Relaxed point defects in Al4Ga2O9 (C2/m)

Each is one defect in a periodic cell, named by the atoms that it adds and removes. Nearby atoms may have rearranged, and its site needn't be the most stable one. Unless it was free, the lattice is the bulk crystal's, which may come from another functional.

O in place of one Ga atom (Al32Ga15O73, charge -1), loosely relaxed in r2SCAN:
120
Lattice="-1.3891 8.8186 5.5172 -1.3891 -8.8186 5.5172 10.5513 0 5.5038" pbc="T T T"
O -0.3 -1.375 1.346
Al 0.714 0.07 1.644
O 1.115 -2.93 3.411
O 1.096 0.005 3.372
O 1.075 2.92 3.394
Ga 3.908 -1.482 3.873
Ga 3.908 1.474 3.868
O -1.008 -4.394 4.169
O 4.945 -0.004 4.184
O -1.038 4.412 4.186
Al 0.812 -4.458 4.54
Al 0.761 -1.47 4.511
Al 6.762 0.001 4.501
Al 0.733 1.419 4.537
Al 0.764 4.441 4.537
O 2.664 -4.343 5.119
O 8.587 0.004 5.128
O 2.608 4.387 5.113
O 2.577 -1.441 5.176
O 2.559 1.479 5.16
O 0.731 -5.871 5.717
O 0.643 -2.933 5.843
O 6.602 -1.462 5.831
O 6.583 1.455 5.825
O 0.624 2.946 5.826
O 0.577 0.001 5.9
O 0.626 5.87 5.857
Al 2.347 -5.866 6.52
Al 2.448 -2.958 6.497
Al 8.419 -1.441 6.513
Al 2.412 -0.003 6.507
Al 8.373 1.468 6.518
Al 2.438 2.954 6.506
Al 2.439 5.868 6.513
O 4.237 -5.823 6.831
O 4.279 -2.977 6.837
O 4.234 0.002 6.826
O -1.703 1.398 6.838
O 4.275 2.994 6.835
O 4.273 5.824 6.836
O -1.69 -1.461 6.864
O 10.155 1.375 6.867
Al 5.236 -4.414 7.133
Ga 5.278 -1.472 7.142
Ga 5.266 1.481 7.146
Ga -0.726 2.927 7.126
Al 5.263 4.409 7.148
Ga -0.672 -3.016 7.151
Al -0.72 -0.027 7.169
Ga -0.717 5.913 7.163
O 2.106 -7.363 7.617
O 8.07 -2.919 7.611
O 2.103 -1.477 7.613
O 2.116 1.479 7.603
O 7.953 2.933 7.608
O 2.099 7.336 7.614
O -1.226 -5.906 7.653
O 2.12 -4.388 7.668
O 8.018 -0.007 7.669
O 2.13 4.41 7.654
O 5.677 -7.341 8.903
O 5.66 -4.409 8.851
O -0.281 -2.933 8.937
O 5.695 -1.481 8.918
O -0.295 0.001 8.879
O 5.691 1.476 8.923
O -0.221 2.931 8.857
O 5.676 4.413 8.868
O 5.701 7.341 8.917
Al 2.523 -4.406 9.377
Ga 8.495 -2.932 9.392
Ga 2.519 -1.476 9.39
Al 8.478 -0.003 9.376
Ga 2.526 1.478 9.385
Ga 8.494 2.93 9.351
Al 2.536 4.415 9.378
Ga 8.478 5.892 9.378
Ga 8.523 -5.887 9.453
O 3.51 -5.826 9.687
O 3.513 -2.991 9.693
O 9.48 -1.41 9.684
O 3.567 -0.004 9.69
O -2.442 1.407 9.696
O 9.468 1.412 9.687
O 3.527 2.994 9.679
O 3.533 5.833 9.678
Al 5.341 -5.865 10
Al 5.342 -2.955 10.013
Al -0.628 -1.437 10.027
Al 5.377 -0.004 10.032
Al 5.355 2.955 10.023
Al 5.353 5.868 10.023
Al -0.609 1.513 10.061
O 7.125 -5.87 10.69
O 7.148 -2.95 10.686
O 1.188 -1.482 10.695
O 7.199 -0.007 10.652
O 1.226 1.401 10.685
O 7.16 2.947 10.691
O 7.154 5.875 10.693
O 5.213 -1.46 11.35
O 5.146 -4.4 11.382
O -0.795 -0.013 11.408
O 5.211 1.467 11.365
O 5.163 4.403 11.405
Al 6.954 -4.416 12.026
Al 7.032 -1.465 12.03
Al 1.029 -0.002 12.012
Al 7.019 1.459 12.046
Al 6.993 4.406 12.037
O 8.738 -4.376 12.346
O 2.847 -0.019 12.346
O 8.812 4.424 12.324
Ga 3.842 1.486 12.644
Ga 3.889 -1.486 12.659
O 6.611 -2.923 13.132
O 6.698 -0.01 13.185
O 6.702 2.931 13.16
Al 7.112 0.004 14.906
O 8.089 -1.422 15.207

O in place of one Ga atom (Al32Ga15O73, charge -3), loosely relaxed in r2SCAN:
120
Lattice="-1.3891 8.8186 5.5172 -1.3891 -8.8186 5.5172 10.5513 0 5.5038" pbc="T T T"
O -0.293 -1.338 1.364
Al 0.753 0.146 1.674
O 0.533 2.052 2.136
O 1.088 -2.92 3.427
O 1.145 -0.076 3.401
O 1.767 3.189 3.579
Ga 3.899 -1.486 3.893
Ga 3.853 1.478 3.873
O -1.021 -4.385 4.125
Al 0.882 1.661 4.062
O -0.96 4.408 4.132
O 4.927 0.001 4.188
O -1.022 1.438 4.166
Al 0.806 -4.449 4.524
Al 6.735 0.01 4.511
Al 0.877 4.471 4.526
Al 0.739 -1.458 4.582
O 2.668 -4.341 5.1
O 8.556 0.016 5.135
O 2.59 -1.484 5.197
O 2.542 1.4 5.194
O 2.663 4.548 5.316
O 0.736 -5.86 5.675
O 6.608 -1.456 5.845
O 6.534 1.46 5.833
O 0.633 3.003 5.793
O 0.628 -2.967 5.855
O 0.617 5.923 5.867
O 0.567 -0.161 5.986
Al 2.327 -5.858 6.506
Al 2.444 -2.946 6.49
Al 8.436 -1.418 6.534
Al 2.349 -0.002 6.501
Al 8.29 1.5 6.524
Al 2.397 2.976 6.512
Al 2.447 5.893 6.562
O 4.241 -5.823 6.805
O 4.297 -2.974 6.806
O 4.207 0.008 6.833
O 10.047 1.29 6.761
O -1.705 1.379 6.827
O 4.247 3.011 6.861
O 4.292 5.859 6.906
Al 5.222 -4.412 7.128
Ga -0.74 -3.12 7.147
Ga 5.254 -1.46 7.134
Ga -0.711 2.918 7.066
Al -0.732 -0.071 7.17
Ga 5.212 1.49 7.156
Al 5.253 4.421 7.151
Ga -0.725 5.94 7.175
O 2.142 -7.37 7.599
O 2.177 -4.37 7.6
O 8.075 -2.907 7.615
O 2.148 -1.485 7.633
O 2.091 1.497 7.615
O 7.927 2.939 7.623
O 2.11 7.357 7.633
O 7.981 0.005 7.693
O 2.105 4.426 7.711
O 5.633 -4.415 8.842
O -0.255 2.934 8.813
O 5.64 -7.333 8.909
O -0.239 -2.88 8.931
O 5.636 -1.49 8.916
O -0.324 0.017 8.89
O 5.675 1.476 8.925
O 5.673 4.411 8.876
O 5.706 7.362 8.94
Al 2.281 -4.504 9.35
Ga 8.533 2.944 9.345
Ga 8.471 -2.919 9.416
Ga 2.523 -1.516 9.407
Al 8.507 0.03 9.392
Ga 2.529 1.474 9.384
Al 2.551 4.417 9.403
Ga 8.509 5.874 9.361
Ga 8.507 -5.876 9.479
O 3.444 -5.82 9.691
O 3.433 -3.078 9.685
O 9.459 -1.401 9.696
O 3.559 -0.012 9.703
O 3.539 2.99 9.689
O 3.551 5.837 9.686
Al 5.276 -5.849 9.993
Al 5.265 -2.974 9.998
Al -0.629 -1.422 10.039
Al 5.369 -0.007 10.029
Al -0.616 1.535 10.037
Al 5.364 2.955 10.028
Al 5.366 5.877 10.03
O 7.073 -2.921 10.649
O 7.194 0.007 10.643
O 7.065 -5.879 10.666
O 1.193 -1.441 10.714
O 1.228 1.406 10.672
O 7.177 2.954 10.679
O 7.167 5.872 10.683
O 5.196 -1.442 11.348
O 5.123 -4.404 11.378
O -0.793 0.01 11.403
O 5.219 1.475 11.371
O 5.174 4.405 11.412
Al 6.975 -4.402 12.016
Al 7.02 -1.48 12.027
Al 1.036 0.007 12.001
Al 7.006 4.415 12.047
Al 7.027 1.461 12.053
O 8.673 -4.391 12.271
O 2.86 -0.011 12.347
O 8.821 4.436 12.294
O 8.815 -1.483 12.394
Ga 3.838 1.496 12.643
Ga 3.909 -1.464 12.684
O 6.544 -2.914 13.139
O 6.67 -0.005 13.188
O 6.703 2.935 13.163
Al 7.092 0.004 14.915
O 8.076 -1.417 15.213
O 8.089 1.41 15.19

O in place of one Ga atom (Al32Ga15O73, charge -5), loosely relaxed in r2SCAN:
120
Lattice="-1.3891 8.8186 5.5172 -1.3891 -8.8186 5.5172 10.5513 0 5.5038" pbc="T T T"
Al 0.366 0.267 1.553
O 1.068 0.067 3.289
O 1.149 -2.872 3.402
O 1.176 2.938 3.464
Ga 3.953 -1.479 3.89
Ga 3.872 1.492 3.873
O -0.948 -4.342 4.144
O 4.949 0.029 4.185
O -1.017 4.475 4.198
O -1.1 1.471 4.416
Al 0.753 1.528 4.436
Al 0.817 4.362 4.444
Al 0.857 -4.391 4.546
Al 0.759 -1.383 4.475
Al 6.771 -0.035 4.485
O 2.706 -4.291 5.146
O 8.488 -0.155 5.074
O 2.613 -1.412 5.166
O 2.61 1.451 5.217
O 2.644 4.428 5.179
O 0.754 -5.824 5.701
O 6.543 -1.568 5.718
O 6.674 1.484 5.84
O 0.686 -2.905 5.854
O 0.636 -0.016 5.888
O 0.673 2.978 5.904
O 0.654 5.899 5.855
Al 8.566 1.654 6.392
Al 2.348 -5.83 6.533
Al 2.512 -2.899 6.505
Al 8.328 -1.485 6.509
Al 2.48 0.014 6.501
Al 2.451 2.959 6.51
Al 2.44 5.872 6.508
O 4.245 -5.788 6.834
O 10.179 -1.413 6.794
O -1.632 1.393 6.814
O -1.7 4.425 6.843
O 4.353 -2.891 6.854
O -1.657 -1.451 6.875
O 4.327 0.01 6.857
O 4.314 2.983 6.852
O 4.271 5.824 6.857
Al 5.238 -4.362 7.132
Ga -0.704 -3.098 7.128
Ga -0.706 5.959 7.142
Al -0.663 -0.034 7.154
Ga 5.363 1.484 7.168
Ga -0.687 2.924 7.161
Al 5.267 4.416 7.159
Ga 5.514 -1.389 7.265
O 2.135 -7.322 7.617
O 8.049 -3.034 7.601
O 2.18 -1.444 7.625
O 2.166 1.48 7.618
O 7.994 3.029 7.597
O 2.132 7.342 7.632
O 2.171 -4.349 7.665
O 9.281 0.733 7.713
O 2.172 4.42 7.665
O 7.357 -0.575 7.826
O 5.652 -7.335 8.908
O 5.597 -4.386 8.859
O -0.235 -2.925 8.923
O -0.135 -0.024 8.855
O -0.039 3.023 8.854
O 5.668 4.399 8.873
O 5.643 7.314 8.88
O 5.692 1.495 8.967
O 5.411 -1.513 9.068
Al 8.481 0.056 9.177
O -2.133 1.485 9.201
Ga 8.572 2.952 9.349
Al 2.477 -4.414 9.39
Ga 8.484 -2.902 9.385
Ga 2.567 -1.454 9.404
Ga 2.528 1.495 9.395
Al 2.533 4.409 9.38
Ga 8.514 5.973 9.402
Ga 8.687 -5.919 9.584
O 9.477 -1.373 9.644
O 3.497 -5.818 9.703
O -2.401 -1.352 9.721
O 3.532 3.003 9.698
O 3.533 5.81 9.658
O 3.449 -3.017 9.769
O 3.554 0.043 9.784
Al 5.342 -5.849 9.985
Al -0.583 -1.427 10.02
Al -0.532 1.554 10.038
Al 5.353 5.853 10.009
Al 5.29 -2.97 10.076
Al 5.395 0.006 10.095
Al 5.377 2.958 10.064
O 7.097 -5.744 10.604
O 7.11 -2.888 10.662
O 1.215 -1.459 10.714
O 7.205 0.013 10.671
O 1.242 1.433 10.707
O 7.18 2.968 10.696
O 7.15 5.829 10.672
O 8.845 -7.456 11.236
O 5.144 -4.355 11.406
O 5.218 -1.411 11.446
O -0.812 0.039 11.409
O 5.224 1.483 11.406
O 5.158 4.372 11.403
Al 7.025 -4.318 12.028
Al 0.97 0.016 12.038
Al 7.061 -1.389 12.081
Al 7.083 1.457 12.117
Al 7.028 4.349 12.052
O 8.738 -4.406 12.262
O 2.813 0.018 12.372
Ga 3.837 1.509 12.648
Ga 3.843 -1.461 12.651
O 6.639 -2.86 13.154
O 6.732 2.928 13.209
O 6.74 0.033 13.285
Al 7.237 0.174 15.111

O in place of one Ga atom (Al32Ga15O73, charge -2, atomic moments summing to 0.9 μB), loosely relaxed in r2SCAN:
120
Lattice="-1.3891 8.8186 5.5172 -1.3891 -8.8186 5.5172 10.5513 0 5.5038" pbc="T T T"
O -0.281 -1.346 1.364
Al 0.775 0.113 1.679
O 1.107 -2.921 3.416
O 1.126 -0.014 3.407
O 1.303 2.922 3.552
Ga 3.893 -1.476 3.878
Ga 3.847 1.494 3.871
O -1.014 -4.382 4.148
O 4.914 0.011 4.182
O -1.022 4.415 4.185
Al 0.804 -4.436 4.536
Al 0.754 -1.46 4.535
Al 6.727 0.005 4.496
Al 0.801 1.487 4.507
Al 0.812 4.391 4.474
O 2.662 -4.34 5.122
O 8.553 0.012 5.12
O 2.576 -1.457 5.194
O 2.601 1.437 5.247
O 2.639 4.447 5.187
O 0.747 -5.859 5.702
O 0.626 -2.934 5.848
O 6.599 -1.456 5.835
O 6.525 1.46 5.819
O 0.628 5.885 5.849
O 0.577 -0.003 5.912
O 0.629 2.954 5.889
Al 2.349 -5.856 6.527
Al 2.427 -2.951 6.506
Al 8.437 -1.42 6.515
Al 2.401 0.003 6.524
Al 8.257 1.503 6.498
Al 2.423 2.967 6.534
Al 2.437 5.866 6.513
O 10.039 1.263 6.749
O 4.237 -5.818 6.823
O 4.273 -2.973 6.835
O -1.706 1.395 6.833
O -1.708 -1.465 6.869
O 4.227 -0.006 6.851
O 4.266 3.015 6.862
O 4.281 5.837 6.858
Al 5.227 -4.407 7.131
Ga -0.748 -3.114 7.136
Ga 5.274 -1.474 7.141
Ga -0.735 2.934 7.129
O -0.793 -6.743 7.229
Al -0.724 -0.044 7.162
Ga 5.221 1.49 7.16
Al 5.271 4.422 7.155
Ga -0.706 5.933 7.156
O 2.133 -7.367 7.604
O 8.073 -2.899 7.614
O 2.105 -1.47 7.623
O 2.119 1.486 7.638
O 7.922 2.935 7.613
O 2.101 7.34 7.614
O 2.135 -4.379 7.665
O 8.002 0.018 7.666
O 2.125 4.426 7.685
O 5.647 -4.402 8.845
O 5.648 -7.334 8.903
O -0.271 -2.926 8.922
O 5.682 -1.471 8.917
O -0.31 0.005 8.877
O 5.682 1.488 8.929
O -0.245 2.937 8.863
O 5.677 4.425 8.879
O 5.684 7.355 8.924
Ga 8.513 2.943 9.343
Al 2.478 -4.4 9.386
Ga 8.488 -2.915 9.405
Ga 2.522 -1.47 9.394
Al 8.491 0.021 9.372
Ga 2.541 1.49 9.404
Al 2.54 4.427 9.396
Ga 8.49 5.887 9.367
Ga 8.511 -5.873 9.475
O 9.506 1.43 9.641
O 3.476 -5.816 9.687
O 3.503 -2.991 9.694
O 9.473 -1.393 9.686
O 3.573 0.002 9.703
O 3.536 3.009 9.698
O 3.534 5.845 9.693
Al 5.302 -5.849 9.989
Al 5.33 -2.946 10.008
Al -0.629 -1.453 10.02
Al 5.382 0.006 10.033
Al -0.602 1.512 10.046
Al 5.364 2.968 10.031
Al 5.357 5.883 10.03
O 7.202 0.017 10.644
O 7.077 -5.885 10.67
O 7.112 -2.915 10.662
O 1.194 -1.467 10.696
O 1.23 1.408 10.682
O 7.17 2.957 10.689
O 7.16 5.889 10.694
O 5.211 -1.436 11.348
O 5.139 -4.394 11.377
O -0.786 -0.01 11.394
O 5.213 1.482 11.372
O 5.168 4.414 11.416
Al 6.976 -4.394 12.022
Al 7.032 -1.459 12.03
Al 1.034 -0.003 12.004
Al 7 4.422 12.045
Al 7.022 1.471 12.05
O 8.671 -4.403 12.308
O 2.853 -0.018 12.338
O 8.81 4.441 12.328
Ga 3.833 1.49 12.643
Ga 3.898 -1.48 12.663
O 6.561 -2.899 13.136
O 6.69 0.006 13.19
O 6.706 2.941 13.169
Al 7.1 0.011 14.916
O 8.08 -1.415 15.208
O 8.1 1.415 15.214

O in place of one Ga atom (Al32Ga15O73, charge -4, atomic moments summing to 0.9 μB), loosely relaxed in r2SCAN:
120
Lattice="-1.3891 8.8186 5.5172 -1.3891 -8.8186 5.5172 10.5513 0 5.5038" pbc="T T T"
O -0.271 1.521 1.196
O -0.273 -1.375 1.323
Al 0.668 0.151 1.618
O 1.126 0.031 3.342
O 1.15 -2.89 3.4
O 1.327 2.954 3.489
Ga 3.965 -1.452 3.883
Ga 3.885 1.483 3.86
O -0.992 -4.293 4.125
O -0.971 4.421 4.139
O -1.035 -1.37 4.184
O 4.986 0.034 4.185
O -1.059 1.406 4.206
Al 0.815 1.536 4.42
Al 0.851 4.373 4.431
Al 0.818 -4.393 4.545
Al 0.777 -1.419 4.516
Al 6.821 0.04 4.5
O 8.614 0.102 5.021
O 2.701 -4.296 5.113
O 2.627 -1.42 5.169
O 2.637 1.431 5.225
O 2.637 4.441 5.214
O 0.727 -5.805 5.72
O 6.701 -1.432 5.824
O 6.644 1.507 5.809
O 0.664 5.909 5.831
O 0.693 -2.898 5.852
O 0.64 -0.016 5.909
O 0.674 2.937 5.873
Al 8.55 1.667 6.342
Al 2.334 -5.831 6.523
Al 2.517 -2.902 6.496
Al 2.484 0.015 6.51
Al 2.454 2.974 6.51
Al 2.457 5.889 6.499
Al 8.411 -1.402 6.694
O 4.248 -5.778 6.8
O 4.38 -2.903 6.812
O 4.336 0.009 6.844
O -1.658 1.388 6.842
O 4.306 3.016 6.844
O -1.639 4.402 6.753
O -1.677 -1.444 6.858
O 4.287 5.85 6.895
Al 5.263 -4.373 7.101
Ga -0.701 -3.085 7.114
Al -0.669 -0.041 7.146
Ga 5.323 1.511 7.13
Ga -0.666 2.906 7.125
Al 5.285 4.435 7.146
Ga -0.679 5.924 7.139
Ga 5.475 -1.42 7.28
O 8.226 -3.08 7.52
O 8.571 0.331 7.533
O 7.989 3.016 7.548
O 2.138 -7.341 7.602
O 2.181 -4.342 7.639
O 2.21 -1.441 7.637
O 2.159 1.499 7.617
O 2.132 7.354 7.624
O 2.151 4.435 7.68
O 7.246 -1.081 8.314
O 5.627 -4.368 8.833
O 5.664 -7.291 8.872
O -0.214 -2.917 8.903
O -0.261 0.034 8.871
O 5.707 1.48 8.925
O -0.201 2.967 8.866
O 5.694 4.423 8.856
O 5.724 7.371 8.931
O 5.083 -1.491 9.067
Ga 8.433 -2.826 9.325
Al 8.416 -0.019 9.306
Ga 8.59 2.927 9.271
Ga 8.547 5.905 9.35
Ga 8.595 -5.804 9.397
Al 2.414 -4.446 9.372
Ga 2.699 -1.453 9.401
Ga 2.486 1.559 9.395
Al 2.573 4.464 9.386
O -2.4 1.462 9.637
O 3.487 -5.816 9.677
O -2.408 -1.393 9.679
O 3.55 3.037 9.675
O 3.591 5.863 9.679
O 3.408 -3.091 9.815
O 3.502 0.138 9.853
Al 5.328 -5.834 9.965
Al -0.563 -1.436 10
Al 5.387 2.976 10.014
Al 5.423 5.895 10.03
Al 5.241 -2.977 10.066
Al 5.33 0.034 10.087
Al -0.606 1.56 10.077
O 7.137 -5.78 10.574
O 7.069 -2.862 10.621
O 7.214 2.946 10.627
O 7.205 5.824 10.621
O 1.246 -1.438 10.686
O 7.18 0.043 10.689
O 1.207 1.461 10.703
O 5.157 -4.379 11.376
O 5.2 -1.399 11.442
O -0.781 0.018 11.399
O 5.229 1.518 11.372
O 5.2 4.399 11.378
Al 7.102 4.362 11.939
Al 7.028 -4.323 11.997
Al 7.045 -1.425 12.026
Al 1.028 0.012 12.002
Al 7.072 1.456 12.021
O 8.726 -4.365 12.251
O 2.835 0.02 12.401
Ga 3.837 1.527 12.618
Ga 3.872 -1.446 12.704
O 6.613 -2.87 13.121
O 6.769 2.928 13.108
O 6.724 0.026 13.185
Al 7.165 0.038 14.89

O in place of one Al atom (Al31Ga16O73, charge +1), loosely relaxed in r2SCAN:
120
Lattice="-1.3891 8.8186 5.5172 -1.3891 -8.8186 5.5172 10.5513 0 5.5038" pbc="T T T"
O 0.58 0.029 1.838
O 0.984 0.034 3.042
O 1.1 -2.93 3.448
O 1.102 2.937 3.453
Ga 3.913 -1.483 3.866
Ga 3.913 1.484 3.866
O -1.024 -4.405 4.201
O -1.046 -1.404 4.166
O 4.936 0 4.18
O -1.049 1.407 4.171
O -1.025 4.407 4.204
Al 0.792 -4.448 4.532
Al 6.749 0 4.49
Al 0.79 4.452 4.538
Al 0.699 -1.609 4.66
Al 0.699 1.609 4.659
O 2.519 -1.424 5.122
O 2.52 1.426 5.124
O 2.618 -4.398 5.156
O 8.58 0.002 5.156
O 2.617 4.4 5.157
O 6.573 -1.458 5.832
O 0.559 0 5.792
O 6.574 1.458 5.833
O 0.646 -5.879 5.852
O 0.613 -2.983 5.9
O 0.613 2.983 5.9
O 0.642 5.881 5.855
Al 2.459 -5.881 6.512
Al 8.327 -1.432 6.508
Al 2.419 0 6.481
Al 8.329 1.424 6.506
Al 2.455 5.882 6.515
Al 2.445 -2.991 6.552
Al 2.444 2.991 6.552
O 4.266 -2.998 6.845
O -1.692 -1.431 6.819
O 4.222 -0.001 6.812
O -1.693 1.431 6.822
O 4.266 2.997 6.844
O 4.277 -5.821 6.854
O 10.124 -1.48 6.941
O 4.276 5.82 6.853
O 10.159 1.456 6.967
Ga 5.251 -1.478 7.149
Al -0.723 0 7.115
Ga 5.25 1.477 7.149
Al 5.272 4.408 7.15
Ga -0.626 -5.921 7.181
Al 5.274 -4.409 7.152
Ga -0.754 -2.963 7.189
Ga -0.755 2.965 7.188
Ga -0.645 5.935 7.175
O 2.074 -7.346 7.615
O 8.036 -2.918 7.612
O 2.098 -1.479 7.586
O 2.098 1.478 7.586
O 8.058 2.908 7.61
O 2.074 7.349 7.615
O 2.102 -4.43 7.689
O 8.026 0.001 7.68
O 2.103 4.43 7.69
O -0.258 0 8.801
O 5.693 -7.341 8.917
O 5.692 -4.413 8.87
O -0.275 -2.926 8.938
O 5.703 -1.482 8.92
O 5.703 1.48 8.919
O -0.275 2.927 8.936
O 5.691 4.41 8.867
O 5.694 7.341 8.917
Ga 8.494 -5.893 9.399
Al 2.523 -4.413 9.407
Ga 8.487 -2.933 9.381
Ga 2.537 -1.484 9.371
Al 8.476 0.001 9.384
Ga 2.539 1.483 9.37
Ga 8.487 2.935 9.384
Al 2.524 4.413 9.407
Ga 8.492 5.893 9.401
O 3.514 -5.829 9.703
O 3.529 -3.001 9.684
O -2.447 -1.421 9.725
O 3.569 -0.001 9.677
O -2.447 1.421 9.732
O 3.528 3 9.684
O 3.513 5.83 9.703
Al 5.344 -5.865 10.015
Al 5.355 -2.957 10.023
Al -0.603 -1.427 10.019
Al 5.379 -0.001 10.028
Al -0.601 1.428 10.017
Al 5.353 2.955 10.021
Al 5.342 5.863 10.012
O 7.157 -5.893 10.703
O 7.167 -2.958 10.694
O 1.228 -1.504 10.685
O 7.209 -0.001 10.658
O 1.23 1.506 10.685
O 7.164 2.955 10.693
O 7.149 5.885 10.699
O -0.661 0.002 11.233
O 5.173 -4.417 11.4
O 5.222 -1.462 11.364
O 5.221 1.459 11.363
O 5.17 4.413 11.398
Al 7.002 -4.426 12.018
Al 7.018 -1.458 12.042
Al 1.015 0.001 12.016
Al 7.017 1.455 12.042
Al 6.998 4.422 12.018
O 2.837 0 12.348
O 8.823 -4.472 12.362
O 8.817 4.47 12.364
Ga 3.872 -1.477 12.656
Ga 3.873 1.476 12.656
O 6.705 -2.945 13.133
O 6.701 2.941 13.133
O 6.718 -0.001 13.205
Al 7.12 0 14.941

O in place of one Al atom (Al31Ga16O73, charge -1, atomic moments summing to 1.8 μB), loosely relaxed in r2SCAN:
120
Lattice="-1.3891 8.8186 5.5172 -1.3891 -8.8186 5.5172 10.5513 0 5.5038" pbc="T T T"
O 0.835 0 2.185
O 1.108 -2.925 3.428
O 1.108 2.926 3.428
O 1.149 0.001 3.509
Ga 3.903 -1.485 3.871
Ga 3.903 1.485 3.871
O -1.03 -4.401 4.198
O 4.928 0 4.188
O -1.03 4.402 4.198
Al 0.788 -4.435 4.522
Al 6.753 0 4.487
Al 0.788 4.436 4.522
Al 0.729 -1.55 4.606
Al 0.729 1.551 4.605
O 2.622 -4.389 5.144
O 8.545 0 5.112
O 2.621 4.39 5.144
O 2.566 -1.464 5.186
O 2.565 1.464 5.186
O 6.58 -1.465 5.825
O 6.581 1.465 5.825
O 0.641 -5.859 5.856
O 0.62 -2.959 5.876
O 0.582 0.001 5.876
O 0.621 2.959 5.876
O 0.641 5.86 5.856
Al 2.439 -5.871 6.508
Al 2.452 -2.965 6.529
Al 8.365 -1.444 6.516
Al 2.419 0 6.519
Al 8.366 1.444 6.516
Al 2.453 2.965 6.53
Al 2.439 5.872 6.509
O 4.271 -5.813 6.845
O 4.28 -2.996 6.844
O 10.112 -1.502 6.768
O -1.698 -1.43 6.82
O 4.236 0 6.834
O -1.698 1.431 6.82
O 10.112 1.502 6.769
O 4.28 2.997 6.844
O 4.271 5.814 6.845
Al 5.275 -4.41 7.145
Ga 5.268 -1.481 7.149
Al -0.727 0 7.123
Ga 5.268 1.481 7.149
Al 5.275 4.41 7.145
Ga -0.701 -5.99 7.152
Ga -0.74 -2.963 7.176
Ga -0.74 2.964 7.176
Ga -0.701 5.991 7.152
O 2.087 -7.333 7.619
O 7.971 -2.944 7.615
O 2.115 -1.483 7.614
O 2.115 1.483 7.613
O 7.972 2.944 7.615
O 2.087 7.334 7.619
O 2.118 -4.409 7.675
O 7.995 0 7.67
O 2.118 4.409 7.675
O -0.234 0.001 8.785
O 5.667 -7.337 8.902
O 5.67 -4.41 8.864
O -0.268 -2.927 8.932
O 5.689 -1.48 8.925
O 5.689 1.48 8.925
O -0.268 2.928 8.932
O 5.67 4.411 8.864
O 5.667 7.337 8.902
Ga 8.492 -5.892 9.403
Al 2.521 -4.407 9.395
Ga 8.48 -2.929 9.369
Ga 2.536 -1.485 9.393
Al 8.491 0 9.36
Ga 2.536 1.485 9.392
Ga 8.48 2.93 9.368
Al 2.521 4.407 9.395
Ga 8.492 5.893 9.402
O 3.509 -5.823 9.697
O 3.53 -3.002 9.687
O 9.493 -1.412 9.667
O 3.567 0 9.695
O 9.493 1.412 9.667
O 3.53 3.002 9.687
O 3.509 5.823 9.696
Al 5.338 -5.864 10.008
Al 5.352 -2.958 10.024
Al -0.604 -1.409 10.032
Al 5.381 0 10.033
Al -0.605 1.41 10.032
Al 5.352 2.959 10.024
Al 5.338 5.864 10.008
O 7.208 0 10.648
O 7.124 -5.85 10.672
O 7.156 -2.948 10.69
O 1.235 -1.529 10.69
O 1.235 1.53 10.689
O 7.156 2.948 10.689
O 7.124 5.85 10.672
O -0.659 0 11.196
O 5.162 -4.394 11.389
O 5.213 -1.455 11.366
O 5.213 1.455 11.366
O 5.162 4.395 11.389
Al 6.999 -4.42 12.024
Al 7.018 -1.457 12.046
Al 0.956 0.001 12.008
Al 7.018 1.457 12.046
Al 6.999 4.421 12.024
O 2.808 0 12.337
O 8.813 -4.451 12.366
O 8.812 4.452 12.366
Ga 3.849 -1.473 12.644
Ga 3.848 1.473 12.644
O 6.677 -2.938 13.133
O 6.678 2.938 13.134
O 6.71 0 13.204
Al 7.126 0 14.957
O 8.115 -1.426 15.166
O 8.115 1.427 15.166
